Relaxed crystal structures

Ba2CdN2 (I4/mmm), relaxed in r2SCAN:
{"group": "I4/mmm", "cell": {"a": 4.185, "c": 13.748}, "sites": [["Ba", "4e", 0, 0, 0.3384], ["Cd", "2a", 0, 0, 0], ["N", "4e", 0, 0, 0.1487]]}

Ba9Ge3N10 (P63/m), relaxed in r2SCAN:
{"group": "P6_3/m", "cell": {"a": 8.028, "c": 17.223}, "sites": [["Ba", "6h", 0.3708, 0.2964, 0.25], ["Ba", "12i", 0.6678, 0.7503, 0.075], ["Ge", "2c", "1/3", "2/3", 0.25], ["Ge", "4f", "1/3", "2/3", 0.588], ["N", "6h", 0.5767, 0.7021, 0.25], ["N", "12i", 0.4367, 0.3242, 0.0893], ["N", "2b", 0, 0, 0]]}

Ba9Fe3N10 (P63/m), relaxed in r2SCAN:
{"group": "P6_3/m", "cell": {"a": 7.964, "c": 16.907}, "sites": [["Ba", "6h", 0.3731, 0.2851, 0.25], ["Ba", "12i", 0.6559, 0.7455, 0.0755], ["Fe", "2c", "1/3", "2/3", 0.25], ["Fe", "4f", "1/3", "2/3", 0.5888], ["N", "6h", 0.5651, 0.7037, 0.25], ["N", "12i", 0.4497, 0.3265, 0.0877], ["N", "2b", 0, 0, 0]]}

Ba3GaN3 (C2/m), relaxed in r2SCAN:
{"group": "C2/m", "cell": {"a": 7.359, "b": 11.342, "c": 6.821, "beta": 102.5}, "sites": [["Ba", "4g", 0, 0.2438, 0], ["Ba", "4h", 0, 0.1852, 0.5], ["Ba", "4i", 0.6196, 0, 0.3365], ["Ga", "4i", 0.1733, 0, 0.1479], ["N", "4i", 0.0976, 0, 0.8372], ["N", "8j", 0.3068, 0.1433, 0.2747]]}
